Relaxed crystal structures

Sr3MgTa2O9 (P21/c), relaxed in r2SCAN:
{"group": "P2_1/c", "cell": {"a": 13.893, "b": 5.646, "c": 9.777, "beta": 89.81}, "sites": [["Mg", "2a", 0, 0, 0], ["Mg", "2b", 0.5, 0, 0], ["Ta", "4e", 0.3392, -0.0011, 0.3352], ["Ta", "4e", 0.1608, 0.0027, 0.6687], ["Sr", "4e", 0.0807, 0.5172, 0.8336], ["Sr", "4e", 0.4172, 0.5147, 0.166], ["Sr", "4e", 0.749, 0.5119, 0.498], ["O", "4e", 0.1046, 0.9938, 0.848], ["O", "4e", 0.4313, 0.9936, 0.1885], ["O", "4e", 0.768, 0.9938, 0.5176], ["O", "4e", 0.2525, 0.7692, 0.2256], ["O", "4e", 0.5894, 0.7749, 0.5598], ["O", "4e", 0.9156, 0.7676, 0.8881], ["O", "4e", 0.3971, 0.7652, 0.927], ["O", "4e", 0.7339, 0.7696, 0.2622], ["O", "4e", 0.0707, 0.7772, 0.5966]]}

Sr3CaTa2O9 (P21/c), relaxed in r2SCAN:
{"group": "P2_1/c", "cell": {"a": 14.228, "b": 5.806, "c": 9.969, "beta": 90.19}, "sites": [["Ca", "2a", 0, 0, 0], ["Ca", "2b", 0.5, 0, 0], ["Ta", "4e", 0.3348, -0.0037, 0.3388], ["Ta", "4e", 0.1645, 0.0051, 0.6719], ["Sr", "4e", 0.0831, 0.5373, 0.8354], ["Sr", "4e", 0.4114, 0.5327, 0.1672], ["Sr", "4e", 0.7478, 0.5313, 0.4919], ["O", "4e", 0.1193, 0.9768, 0.8517], ["O", "4e", 0.4333, 0.9798, 0.2082], ["O", "4e", 0.7734, 0.9847, 0.5163], ["O", "4e", 0.2509, 0.7816, 0.2186], ["O", "4e", 0.5958, 0.8011, 0.5464], ["O", "4e", 0.907, 0.7774, 0.8658], ["O", "4e", 0.3797, 0.7723, 0.9303], ["O", "4e", 0.7271, 0.7768, 0.2592], ["O", "4e", 0.0663, 0.8108, 0.6035]]}

Sr2CaWO6 (P21/c), relaxed in PBE0:
{"group": "P2_1/n", "cell": {"a": 5.751, "b": 5.878, "c": 8.185, "beta": 90.17}, "sites": [["Ca", "2a", 0, 0, 0], ["W", "2d", 0, 0, 0.5], ["Sr", "4e", 0.9901, 0.5434, 0.2483], ["O", "4e", 0.0835, 0.9713, 0.2743], ["O", "4e", 0.6823, 0.7663, 0.0488], ["O", "4e", 0.7324, 0.8135, 0.46]]}

Sr2ZnWO6 (P21/c), relaxed in PBE0:
{"group": "P2_1/n", "cell": {"a": 5.621, "b": 5.613, "c": 7.923, "beta": 90.06}, "sites": [["Zn", "2a", 0, 0, 0], ["W", "2d", 0, 0, 0.5], ["Sr", "4e", 0.9967, 0.5199, 0.2495], ["O", "4e", 0.0543, 0.9922, 0.2621], ["O", "4e", 0.7115, 0.7638, 0.0287], ["O", "4e", 0.7379, 0.7867, 0.4722]]}

Ba2SrMgTa2O9 (P-3m1), relaxed in r2SCAN:
{"group": "P-3m1", "cell": {"a": 5.729, "c": 7.083}, "sites": [["Ba", "2d", "1/3", "2/3", 0.3364], ["Sr", "1a", 0, 0, 0], ["Mg", "1b", 0, 0, 0.5], ["Ta", "2d", "1/3", "2/3", 0.8245], ["O", "3e", 0.5, 0, 0], ["O", "6i", 0.1697, 0.8303, 0.6783]]}

Ba2SrMgTa2O9 (P3m1), relaxed in r2SCAN:
{"group": "P3m1", "cell": {"a": 5.748, "c": 7.035}, "sites": [["Ba", "1a", 0, 0, 0], ["Mg", "1a", 0, 0, 0.5025], ["Ba", "1b", "1/3", "2/3", 0.3387], ["Sr", "1c", "2/3", "1/3", 0.6662], ["Ta", "1b", "1/3", "2/3", 0.8228], ["Ta", "1c", "2/3", "1/3", 0.1805], ["O", "3d", 0.5013, 0.4987, 0.9989], ["O", "3d", 0.1711, 0.8289, 0.6746], ["O", "3d", 0.8278, 0.1722, 0.3304]]}

Ba2SrMgTa2O9 (P63/mmc), relaxed in r2SCAN:
{"group": "P6_3/mmc", "cell": {"a": 5.817, "c": 14.32}, "sites": [["Sr", "2b", 0, 0, 0.25], ["Ba", "4f", "1/3", "2/3", 0.9007], ["Mg", "2a", 0, 0, 0], ["Ta", "4f", "1/3", "2/3", 0.1487], ["O", "6h", 0.4844, 0.9688, 0.25], ["O", "12k", 0.1676, 0.3352, 0.4144]]}
